Relaxed surfaces of Sr2LiOsO6 (I4/m)

Miller indices refer to the conventional cell with roughly a = 5.5 Å, c = 7.9 Å. A slab's termination, or an adsorbate's site, needn't be the most stable one. Unless it was free, the lattice is the bulk crystal's, which may come from another functional.

A (101) slab (6 Li, 36 O, 6 Os and 12 Sr atoms, net moment 6 μB), relaxed in r2SCAN:
60
Lattice="5.5701 0 0 -0.1414 9.5647 0 0 0 28.9822" pbc="T T F"
Li -0.051 9.493 8.148
O 1.262 3.64 8.728
O 4.225 8.388 8.795
O 1.583 8.939 8.755
O 5.319 1.515 8.939
O 2.436 6.382 8.926
Sr 2.852 1.638 9.091
O 4.184 4.007 9.089
Sr -0.079 6.251 9.105
Os 2.731 7.905 9.841
Os 0.031 3.136 9.921
O 2.961 9.424 10.934
O 1.368 2.262 10.994
O 0.279 4.675 11.009
O 3.933 6.987 11.018
O 1.273 7.426 10.986
O 4.323 2.476 11.165
Sr 2.825 4.684 11.177
Sr -0.074 9.542 11.155
Li 2.875 1.527 12.285
Li 0.019 6.316 12.261
O 1.434 0.518 13.283
Sr 2.773 7.918 13.276
Sr 0.083 3.089 13.358
O 4.255 5.245 13.36
O 1.613 5.601 13.398
O 4.351 0.759 13.474
O 2.647 3.143 13.473
O 5.358 7.914 13.472
Os 2.856 4.702 14.491
Os 0 9.484 14.491
O 0.354 1.49 15.511
O 3.065 6.261 15.509
O 1.361 8.645 15.509
O 4.098 3.803 15.585
O 1.457 4.159 15.622
Sr 0.059 6.315 15.624
Sr 2.939 1.486 15.706
O 4.277 8.886 15.699
Li 0.122 3.088 16.721
Li 2.836 7.878 16.697
Sr 2.887 4.721 17.805
O 1.388 6.929 17.817
Sr 0.074 9.427 17.828
O 4.438 1.978 17.996
O 1.778 2.417 17.964
O 5.432 4.729 17.973
O 4.343 7.142 17.988
O 2.609 9.544 18.048
Os 2.981 1.499 19.142
Os 0.111 6.268 19.061
Sr 0.221 3.153 19.877
O 1.528 5.397 19.893
Sr 2.859 7.766 19.891
O 0.392 7.889 20.043
O 3.276 3.022 20.057
O 4.129 0.465 20.227
O 1.487 1.016 20.187
O 4.449 5.764 20.254
Li 0.051 9.476 20.834

A (101) slab (3 Li, 18 O, 3 Os and 6 Sr atoms, net moment 3 μB), relaxed in r2SCAN with the first 10 atoms held:
30
Lattice="5.499 0 0 -2.7495 4.8443 0 0 0 27.9554" pbc="T T F"
O -1.118 4.136 12.227
Sr 2.749 1.642 12.332
O 0 1.725 12.39
O 1.502 3.919 12.543
Os 0 3.284 13.464
O -1.502 2.649 14.385
O 0 4.842 14.539
Sr 0 0.081 14.596
O 1.118 2.431 14.701
Li 2.749 1.723 15.728
O 1.716 2.467 7.713
O 4.305 2.085 8.03
O -0.111 4.815 7.954
Sr 2.756 4.761 8.006
Os 2.758 1.557 8.863
O 1.264 1.001 9.897
O 2.825 3.126 9.98
Sr -0.004 3.202 10.084
O 3.868 0.701 10.155
Li 0.005 0.019 11.229
Sr 0.005 3.369 16.794
O 4.33 1.063 16.87
O 1.469 0.724 17.024
O 2.627 3.445 16.952
Os -0.001 0.158 18.061
Sr 2.762 1.793 18.847
O 1.229 4.434 19.043
O 0.149 1.753 19.096
O -1.624 4.064 19.232
Li -0.038 3.403 19.804

A (213) slab (6 Li, 36 O, 6 Os and 12 Sr atoms, net moment 6 μB), relaxed in r2SCAN with the first 21 atoms held:
60
Lattice="5.5701 0 0 2.7144 11.9927 0 0 0 27.1344" pbc="T T F"
Li 0 0 11.762
O 4.07 7.904 12.144
Sr 2.785 1.891 12.213
O 6.991 8.167 12.213
O 5.381 1.934 12.423
Os 5.57 3.782 12.664
O 5.76 5.63 12.906
Sr 2.785 5.673 13.116
O 6.864 11.39 13.116
O 4.215 11.653 13.185
Li 5.57 7.564 13.567
O 1.355 3.475 13.95
O 4.277 3.738 14.018
Sr 2.785 9.455 14.019
O 5.381 9.499 14.229
Os 5.57 11.346 14.47
O 3.045 1.201 14.711
Sr 5.641 1.245 14.921
O 4.149 6.962 14.922
O 7.071 7.225 14.99
Li 2.856 3.136 15.373
O 3.975 0.675 7.719
O 1.166 1.056 7.958
Li 5.4 9.044 8.599
O 5.152 10.835 8.702
Sr 2.634 10.884 8.809
Os 2.672 0.759 8.895
O 2.899 2.58 9.253
O 3.997 8.259 9.483
O 6.87 8.6 9.58
Sr 5.457 2.369 9.712
Li 2.732 4.359 10.236
O 4.062 0.378 10.289
O 1.507 0.573 10.435
O 2.506 6.337 10.57
Sr 5.519 6.508 10.643
Os 2.704 8.212 10.83
O 2.912 10.066 11.116
O 1.28 3.828 11.247
O 4.243 4.126 11.305
Sr 5.484 10.259 11.314
O 6.908 11.012 15.828
Sr 5.651 4.904 15.861
O 4.305 11.311 15.885
O 2.625 5.054 16.032
Os 2.865 6.91 16.325
Sr 5.61 8.602 16.516
O 3.112 8.807 16.527
O 1.362 2.494 16.679
O 4.373 2.783 16.865
Li 2.851 10.758 16.884
Sr 3.002 0.777 17.425
O 4.276 6.487 17.457
O 1.641 6.961 17.628
O 5.547 0.583 17.857
Os 5.799 2.396 18.239
O 6.051 4.219 18.366
Sr 3.019 4.326 18.379
O 1.691 2.057 19.21
O 4.473 2.435 19.405
